Relaxed point defects in Sc2MoO6 (P42/mnm)

Each is one defect in a periodic cell, named by the atoms that it adds and removes. Nearby atoms may have rearranged, and its site needn't be the most stable one. Unless it was free, the lattice is the bulk crystal's, which may come from another functional.

One interstitial H atom (HMo8O48Sc16, charge +1), loosely relaxed in r2SCAN:
73
Lattice="-9.5044 0 0 0 -9.5044 0 -4.7522 -4.7522 9.3085" pbc="T T T"
Mo -4.703 -9.446 0.001
O -3.4 -8.109 0
O -8.334 -7.932 0
H -9.098 -7.303 0.002
O -6.092 -6.154 0
O -1.223 -6.231 0
Mo -4.789 -4.819 -0.001
O -3.42 -3.396 -0.001
O -1.407 -1.51 0
O -6.085 -1.366 0.001
Mo -0.167 -0.219 -0.001
O -0.954 -8.687 1.392
O -5.679 -8.612 1.414
O -8.534 -5.595 1.416
O -3.825 -5.645 1.418
O -5.66 -3.87 1.42
O -0.928 -3.887 1.408
O -8.575 -0.867 1.376
O -3.832 -0.888 1.417
Sc -2.304 -7.072 1.541
Sc -7.12 -7.121 1.6
Sc -2.501 -2.482 1.573
Sc -7.028 -2.311 1.562
Sc -9.484 -9.465 3.101
Sc -4.753 -9.514 3.104
Sc -9.48 -4.779 3.102
Sc -4.754 -4.744 3.112
O -10.971 -11.014 3.201
O -6.198 -10.974 3.249
O -8.034 -8.01 3.228
O -3.276 -8.007 3.218
O -10.951 -6.229 3.239
O -6.205 -6.234 3.233
O -8.024 -3.248 3.217
O -3.305 -3.286 3.266
Mo -11.825 -11.854 4.638
O -8.493 -10.515 4.641
O -3.697 -10.488 4.644
O -10.537 -8.521 4.644
Mo -2.415 -7.156 4.646
O -5.75 -8.484 4.662
Mo -7.075 -7.101 4.671
O -3.74 -5.764 4.664
O -8.449 -5.737 4.659
O -5.783 -3.768 4.666
O -10.504 -3.732 4.652
Mo -7.166 -2.402 4.663
O -8.053 -8.042 6.043
O -10.959 -10.986 6.076
O -6.194 -10.986 6.07
O -3.272 -7.998 6.094
O -6.219 -6.261 6.106
O -10.943 -6.227 6.058
O -8.029 -3.255 6.089
O -3.281 -3.26 6.079
Sc -9.505 -9.497 6.195
Sc -4.725 -9.533 6.204
Sc -9.503 -4.763 6.207
Sc -4.731 -4.713 6.207
Sc -11.871 -11.878 7.709
Sc -7.251 -7.234 7.736
Sc -11.776 -7.06 7.745
Sc -7.056 -11.827 7.767
O -10.432 -13.361 7.895
O -5.714 -13.443 7.917
O -8.577 -10.394 7.888
O -13.291 -10.349 7.892
O -10.417 -8.623 7.889
O -5.68 -8.634 7.901
O -13.324 -5.61 7.931
O -8.588 -5.642 7.89
Mo -14.177 -9.383 9.307
O -12.893 -8.069 9.307

One interstitial H atom (HMo8O48Sc16, charge -1), loosely relaxed in r2SCAN:
73
Lattice="-9.5044 0 0 0 -9.5044 0 -4.7522 -4.7522 9.3085" pbc="T T T"
O -3.416 -8.111 -0.001
O -3.402 -3.391 -0.001
O -1.367 -1.351 0
O -0.891 -8.599 1.424
O -8.612 -5.658 1.416
O -3.843 -5.653 1.423
O -5.663 -3.88 1.427
O -0.925 -3.844 1.413
O -8.591 -0.903 1.414
Sc -2.431 -7.188 1.538
Sc -7.145 -2.422 1.544
O -3.904 -0.918 1.451
O -5.542 -8.469 1.615
Sc -7.108 -7.112 1.562
Sc -2.453 -2.319 1.55
Sc -4.695 -9.559 3.107
Sc -9.499 -9.496 3.101
Sc -9.48 -4.77 3.083
Sc -4.742 -4.738 3.105
O -10.993 -10.957 3.226
O -6.239 -10.987 3.224
O -8.01 -8.043 3.23
O -10.999 -6.218 3.225
O -8.036 -3.284 3.235
O -3.281 -3.271 3.227
O -3.241 -8.064 3.267
O -6.224 -6.205 3.251
O -8.497 -10.518 4.649
Mo -11.862 -7.111 4.65
O -8.493 -5.789 4.604
O -10.513 -3.738 4.634
Mo -7.109 -11.863 4.657
O -3.743 -10.544 4.696
O -10.484 -8.48 4.658
O -5.762 -8.491 4.677
Mo -7.091 -7.15 4.65
O -3.746 -5.767 4.652
O -5.732 -3.728 4.652
Mo -11.842 -2.398 4.656
O -7.991 -3.313 6.039
O -10.975 -10.959 6.056
O -6.245 -10.973 6.082
O -8.033 -8.023 6.08
O -3.282 -8.04 6.07
O -10.99 -6.236 6.083
O -6.238 -6.208 6.081
O -3.256 -3.295 6.077
Sc -9.492 -9.493 6.201
Sc -4.726 -9.526 6.221
Sc -9.445 -4.811 6.199
Sc -4.745 -4.746 6.205
O -10.289 -13.222 7.689
Sc -11.861 -11.867 7.744
Sc -7.182 -11.941 7.769
Sc -11.896 -7.175 7.761
Sc -7.203 -7.073 7.755
O -5.645 -13.349 7.883
O -13.364 -10.409 7.889
O -8.596 -10.404 7.881
O -10.415 -8.628 7.88
O -5.679 -8.596 7.893
O -13.345 -5.654 7.891
O -8.653 -5.671 7.856
Mo -9.674 -14.189 9.306
H -11.245 -13.773 9.306
O -12.882 -12.89 9.307
O -10.858 -10.878 9.306
O -6.139 -10.886 9.308
Mo -9.493 -9.515 9.307
Mo -4.823 -9.502 9.307
O -12.912 -8.15 9.307
O -10.844 -6.229 9.307
Mo -4.762 -4.771 9.307

One interstitial Ag atom (AgMo8O48Sc16, net moment 1 μB), relaxed in r2SCAN with the lattice free:
73
Lattice="9.7254 0.0512 0.0093 0.0509 9.4738 0.0231 4.8462 -4.6888 9.3266" pbc="T T T"
O 3.389 3.393 0.021
Mo 0.237 4.852 0.031
Mo 0.063 0.021 0.08
O 6.272 1.35 0.077
Mo 4.662 4.687 0.087
O 1.512 6.13 0.085
O 8.504 8.294 0.438
O 3.932 0.933 1.434
O 8.918 1.162 1.43
O 0.881 3.786 1.403
O 8.863 5.679 1.407
O 5.752 8.54 1.448
Sc 7.33 2.601 1.501
O 3.933 5.742 1.539
Sc 7.237 7.046 1.486
O 1.061 8.688 1.522
Sc 2.408 2.271 1.604
O 5.686 3.83 1.563
Sc 2.592 7.278 1.614
Sc 4.811 0.102 3.112
Sc 9.694 0.175 3.119
Sc 4.748 4.739 3.146
Sc 9.716 4.758 3.144
O 8.162 -1.389 3.221
O 6.409 1.539 3.217
O 3.259 3.295 3.184
O 8.196 3.393 3.233
O 3.299 -1.353 3.307
O 11.269 1.496 3.266
O 6.403 6.215 3.26
O 11.301 6.286 3.281
O 5.858 -0.976 4.608
O 8.688 1.123 4.627
Mo 7.203 2.44 4.631
O 8.744 5.838 4.632
Mo 7.328 7.173 4.573
Mo 12.041 -2.269 4.656
O 10.67 -0.966 4.677
O 3.89 1.046 4.688
Mo 12.135 2.448 4.74
O 10.713 3.742 4.718
O 5.897 3.785 4.67
O 3.87 5.932 4.76
O 3.464 3.429 5.774
O 8.098 -1.39 6.055
O 11.302 1.383 6.09
O 6.445 1.51 6.069
O 8.179 3.395 6.079
O 6.444 6.232 6.093
O 11.273 6.228 6.086
Sc 4.927 -0.016 6.16
Sc 9.497 0.088 6.199
Sc 9.635 4.837 6.234
O 12.909 -1.185 6.28
Sc 4.945 4.888 6.258
Sc 7.261 -2.373 7.719
Sc 7.392 2.524 7.747
Sc 12.1 -2.477 7.769
O 10.525 -0.894 7.808
Sc 12.062 0.397 7.82
Ag 12.527 3.169 7.826
O 13.64 -3.769 7.911
O 8.8 -3.686 7.902
O 8.744 1.009 7.874
O 4.196 1.082 7.866
O 10.517 3.943 7.91
O 5.783 -0.865 7.952
O 5.765 3.874 7.954
O 12.97 -1.083 9.136
O 6.273 -3.314 9.292
O 11.118 1.272 9.346
O 8.316 3.496 9.335
Mo 9.798 4.804 9.347

One interstitial Cu atom (CuMo8O48Sc16, charge +3), loosely relaxed in r2SCAN:
73
Lattice="-9.5044 0 0 0 -9.5044 0 -4.7522 -4.7522 9.3085" pbc="T T T"
Cu -7.127 -9.504 0.005
O -1.298 -6.152 0.001
O -6.098 -6.129 0.003
Mo -9.443 -4.751 0.019
Mo -4.811 -4.755 0
O -8.156 -3.376 0.015
O -3.454 -3.354 0.014
O -6.075 -1.452 0.026
O -1.445 -1.434 0.027
Mo -4.412 -9.457 0.085
O -8.401 -0.769 1.255
O -0.92 -8.671 1.408
O -5.627 -8.617 1.394
O -8.582 -5.625 1.438
O -3.813 -5.65 1.408
O -5.658 -3.898 1.447
O -0.924 -3.884 1.43
O -3.768 -0.878 1.471
Sc -7.111 -7.057 1.61
Sc -2.292 -6.989 1.597
Sc -2.428 -2.556 1.614
Sc -7.111 -2.465 1.611
Sc -9.366 -9.535 3.111
Sc -4.687 -4.809 3.111
Sc -9.553 -4.714 3.143
O -10.95 -11.016 3.208
O -6.229 -11.009 3.234
Sc -4.866 -9.464 3.168
O -8.023 -7.989 3.23
O -3.261 -8.024 3.205
O -8.052 -3.281 3.248
O -10.946 -6.229 3.267
O -6.237 -6.19 3.261
O -3.308 -3.284 3.282
Mo -2.387 -11.787 4.644
O -8.479 -10.518 4.646
O -10.496 -8.531 4.615
Mo -11.856 -7.234 4.636
O -3.723 -10.48 4.651
O -5.772 -8.457 4.671
Mo -7.15 -7.023 4.69
O -3.731 -5.8 4.655
O -8.511 -5.725 4.708
O -5.781 -3.778 4.673
O -10.527 -3.74 4.68
Mo -7.118 -2.47 4.682
O -6.193 -10.975 6.043
O -10.955 -10.975 6.075
O -3.266 -8.069 6.062
O -8.063 -8.027 6.057
O -10.984 -6.269 6.095
O -6.243 -6.232 6.119
O -8.057 -3.243 6.115
O -3.274 -3.248 6.091
Sc -9.456 -9.542 6.183
Sc -4.816 -9.449 6.215
Sc -4.637 -4.791 6.156
Sc -9.641 -4.723 6.214
Sc -11.894 -11.789 7.714
Sc -7.075 -11.702 7.712
Sc -7.208 -7.273 7.729
Sc -11.898 -7.204 7.714
O -5.734 -13.379 7.854
O -13.347 -10.357 7.878
O -8.578 -10.372 7.895
O -10.427 -8.634 7.887
O -5.689 -8.609 7.916
O -13.383 -5.643 7.929
O -8.581 -5.588 7.916
O -10.605 -13.486 8.066
Mo -5.09 -4.801 9.238
O -12.931 -12.804 9.294
O -8.058 -12.823 9.298

One interstitial Cu atom (CuMo8O48Sc16, charge +2, atomic moments summing to 0.9 μB), loosely relaxed in r2SCAN:
73
Lattice="-9.5044 0 0 0 -9.5044 0 -4.7522 -4.7522 9.3085" pbc="T T T"
Cu -7.133 -9.497 0.03
Mo -4.446 -9.438 0.022
O -3.305 -8.064 0.018
O -8.222 -8.002 0.021
O -6.114 -6.115 0.017
O -1.305 -6.13 0.018
Mo -4.827 -4.756 0.016
Mo -9.437 -4.72 0.015
O -8.152 -3.363 0.015
O -3.457 -3.349 0.021
O -6.04 -1.483 0.023
O -1.457 -1.413 0.019
Mo -0.316 -0.039 0.015
O -5.696 -8.624 1.367
O -3.825 -5.638 1.429
O -0.936 -3.845 1.431
O -8.566 -0.859 1.365
O -0.961 -8.641 1.452
O -8.595 -5.583 1.458
O -5.669 -3.898 1.461
O -3.791 -0.838 1.451
Sc -7.167 -7.066 1.599
Sc -2.296 -6.964 1.606
Sc -2.461 -2.513 1.609
Sc -7.102 -2.412 1.599
Sc -9.387 -9.545 3.131
Sc -4.88 -9.442 3.135
Sc -4.692 -4.8 3.133
Sc -9.575 -4.678 3.135
O -10.99 -10.985 3.227
O -6.227 -10.993 3.243
O -8.043 -7.988 3.245
O -3.273 -7.998 3.223
O -10.948 -6.207 3.287
O -6.241 -6.196 3.259
O -8.025 -3.282 3.26
O -3.324 -3.266 3.286
Mo -2.404 -11.759 4.66
O -8.493 -10.528 4.664
O -3.747 -10.459 4.651
O -10.519 -8.522 4.654
O -5.771 -8.453 4.665
Mo -11.866 -7.226 4.655
Mo -7.158 -7.007 4.689
O -3.74 -5.78 4.678
O -8.497 -5.709 4.695
O -5.769 -3.77 4.698
O -10.529 -3.699 4.68
Mo -7.111 -2.471 4.69
O -10.994 -10.95 6.092
O -6.194 -10.961 6.061
O -8.067 -8.026 6.06
O -3.273 -8.031 6.091
O -10.974 -6.238 6.101
O -6.24 -6.235 6.124
O -8.03 -3.243 6.121
O -3.291 -3.242 6.102
Sc -9.446 -9.553 6.207
Sc -4.822 -9.43 6.207
Sc -4.637 -4.794 6.209
Sc -9.634 -4.685 6.212
Sc -11.92 -11.826 7.747
Sc -7.051 -11.717 7.738
Sc -7.217 -7.265 7.738
Sc -11.846 -7.155 7.744
O -5.721 -13.392 7.894
O -8.578 -10.386 7.917
O -13.353 -10.339 7.887
O -10.422 -8.643 7.889
O -5.689 -8.593 7.918
O -8.555 -5.591 7.893
O -10.453 -13.377 7.982
O -13.325 -5.606 7.979

One interstitial Cu atom (CuMo16O96Sc32, charge +1), relaxed in r2SCAN:
145
Lattice="0 9.5044 -9.3085 9.5044 0 -9.3085 -9.5044 0 -9.3085" pbc="T T T"
Sc 0.036 9.479 -24.811
O -1.482 8.044 -24.685
Mo -2.375 7.137 -23.264
O -3.746 8.497 -23.267
O 1.031 8.493 -23.269
O -1.465 8.025 -21.851
O 3.287 8.026 -21.851
O 1.485 6.221 -21.849
Sc 0.009 4.758 -21.728
Sc 0.009 9.492 -21.719
Sc -2.346 7.096 -20.176
Sc 2.379 7.122 -20.17
O -3.804 8.619 -20.079
O 0.904 3.858 -20.041
O -0.901 5.65 -20.047
O 3.874 5.669 -20.047
O 0.906 8.598 -20.038
O 5.652 8.601 -20.046
Mo -4.616 9.492 -18.675
O 1.321 1.449 -18.61
O -1.345 3.374 -18.625
Mo 0.005 4.756 -18.623
O -3.405 6.132 -18.626
O 1.363 6.118 -18.625
O 6.122 6.121 -18.608
O -6.071 8.054 -18.616
O -1.374 8.145 -18.625
O 3.392 8.141 -18.618
O 8.103 8.151 -18.637
O -0.882 0.886 -17.197
O -3.827 3.847 -17.213
O 0.901 3.902 -17.18
O -5.651 5.604 -17.18
O 3.85 5.646 -17.199
O -0.923 5.66 -17.213
O -8.654 8.495 -17.155
O -3.873 8.618 -17.198
O 0.9 8.598 -17.203
O 5.663 8.601 -17.204
Sc -2.374 2.383 -17.073
Sc -2.376 7.123 -17.073
Sc 2.377 7.127 -17.07
Sc 2.44 2.555 -17.041
Sc -7.193 6.95 -17.043
Sc 7.125 7.122 -17.045
Sc -4.72 4.726 -15.509
Sc -0.029 4.78 -15.509
Sc 4.779 4.76 -15.517
Sc 4.759 9.5 -15.528
O -3.267 1.467 -15.394
O 1.487 1.51 -15.408
O -6.225 3.278 -15.384
O -1.471 3.275 -15.391
O -3.279 6.231 -15.391
O 1.476 6.227 -15.385
O 6.231 6.234 -15.389
O -6.235 7.995 -15.408
O -1.484 8.04 -15.394
O 3.283 8.028 -15.392
O 3.287 3.332 -15.339
O -8.037 6.174 -15.34
O -1.001 1.004 -13.965
O 3.725 1.013 -13.959
Mo -2.363 2.357 -13.974
Mo 2.345 2.381 -13.958
O -3.731 3.728 -13.962
O 0.994 3.747 -13.968
O 5.777 3.741 -13.962
O -5.744 5.758 -13.968
O -1.018 5.778 -13.962
O 3.754 5.776 -13.964
O 8.483 5.763 -13.962
Mo -7.092 7.126 -13.958
Mo -2.386 7.149 -13.974
Mo 2.392 7.122 -13.974
O -3.748 8.502 -13.965
O 1.015 8.494 -13.985
O -1.461 3.279 -12.558
O -3.288 6.226 -12.558
O 1.472 6.23 -12.552
Sc -4.783 0.027 -12.452
O -3.271 1.476 -12.542
O 1.469 1.479 -12.542
O 6.223 1.479 -12.543
O -6.222 3.274 -12.55
O 3.27 3.285 -12.54
O 8.04 3.274 -12.542
O 6.221 6.232 -12.542
O -1.478 8.029 -12.541
O 3.273 8.038 -12.544
Sc 0.035 9.476 -12.453
Sc 4.748 0.014 -12.41
Sc -4.745 4.737 -12.418
Sc 4.748 4.748 -12.419
Sc -0.005 4.767 -12.418
Sc -7.125 2.389 -10.869
Sc -2.34 2.399 -10.892
Sc 2.377 2.382 -10.861
Sc 7.1 2.412 -10.867
Sc -2.411 7.104 -10.892
Sc 2.372 7.115 -10.87
O 8.56 0.889 -10.77
O -5.652 0.882 -10.707
O -0.895 0.905 -10.738
O 3.85 0.907 -10.73
O 0.882 3.837 -10.738
O -3.829 3.853 -10.728
O 5.656 3.856 -10.739
O 3.85 5.648 -10.733
O -0.92 5.652 -10.729
O 0.904 8.625 -10.707
Mo 9.369 0.016 -9.368
O -6.113 3.416 -9.353
O 1.362 6.091 -9.353
Mo 0.005 0.001 -9.313
Mo 4.75 -0.001 -9.313
O -3.344 1.354 -9.33
O 1.364 1.364 -9.309
O 6.13 1.36 -9.317
O -1.366 3.384 -9.3
O 3.392 3.387 -9.316
Mo -0.019 4.73 -9.318
Mo -4.732 4.773 -9.318
Mo 4.749 4.751 -9.315
Cu -7.117 0 -8.507
O -0.907 0.904 -7.895
O 3.857 0.908 -7.894
O -3.852 3.839 -7.895
O 0.906 3.86 -7.891
O -0.897 5.665 -7.894
O -5.592 1.023 -7.844
Sc 2.379 2.378 -7.761
Sc -2.371 2.381 -7.737
Sc -4.784 0.029 -6.193
Sc -0.003 0.005 -6.22
Sc -0.023 4.744 -6.208
O -3.265 1.46 -6.067
O 1.473 1.477 -6.083
O -1.476 3.271 -6.08
O 3.741 1.011 -4.676
Mo 2.365 2.383 -4.665
O 1.002 3.729 -4.655
O -1.001 1.008 -4.649
Mo -2.372 2.369 -4.646
O 1.483 1.467 -3.235
